Relaxed structures from a DFT study of one Ir atom on free-standing monolayer h-BN with a single B vacancy

They can include metastable forms and reference structures, such as a clean host or a free molecule. Learned potentials proposed many of the starting structures, and made any amorphous part.

A slab (B35IrN36, net moment 2 μB), relaxed in r2SCAN+rVV10:
72
Lattice="14.9964 0 0 -7.4982 12.9873 0 0 0 14" pbc="T T F"
N -1.252 7.937 6.049
N 1.248 7.937 6.045
B -0.002 8.659 6.038
N -0.002 10.102 6.041
B 7.496 0.003 6.136
N -2.503 5.774 6.135
N -0.002 5.774 6.135
N 2.5 5.774 6.138
B -1.252 6.494 6.099
B 1.249 6.494 6.099
B 3.749 6.493 6.139
B 11.244 6.493 6.139
N -3.75 7.934 6.129
N 3.747 7.934 6.12
B -2.501 8.658 6.093
B 2.498 8.658 6.083
N -2.499 10.101 6.124
N 2.496 10.101 6.109
B -1.251 10.824 6.091
B 1.247 10.824 6.082
N -1.249 12.267 6.131
N 1.246 12.267 6.12
B 9.987 0.001 6.235
N 7.496 1.445 6.18
B 6.245 2.166 6.226
B 8.747 2.166 6.218
N 6.247 3.608 6.223
N 8.746 3.608 6.217
B 4.997 4.328 6.227
B 7.496 4.329 6.21
B 9.996 4.328 6.22
N 4.998 5.772 6.181
N 7.497 5.772 6.215
N 9.995 5.772 6.178
B 6.248 6.495 6.215
B 8.745 6.495 6.216
B 4.993 8.65 6.232
B 10 8.65 6.242
B 5.006 0.001 6.252
N 4.996 1.444 6.296
N 9.997 1.444 6.28
N 3.747 3.607 6.299
N 11.246 3.607 6.288
B -0.002 4.34 6.292
B 2.503 4.337 6.259
B 12.49 4.337 6.252
N 6.248 7.938 6.275
N 8.745 7.938 6.279
N 4.984 10.085 6.335
B -3.742 10.818 6.28
B 3.739 10.818 6.261
N 3.726 12.263 6.338
B 3.745 2.163 6.409
B 11.248 2.163 6.393
N -1.259 3.629 6.364
N 1.256 3.629 6.37
B 7.496 8.661 6.386
N -4.987 10.085 6.35
N -3.729 12.262 6.36
N 2.504 1.447 6.647
N 12.489 1.446 6.632
N 7.496 10.094 6.624
B -1.27 2.22 6.682
B 1.265 2.22 6.69
B -6.212 10.779 6.672
B 6.207 10.78 6.663
B -4.944 12.974 6.683
B 4.94 12.974 6.667
N -6.065 12.156 7.042
N 6.059 12.157 7.032
N -0.003 1.657 7.05
Ir 7.492 12.981 7.962
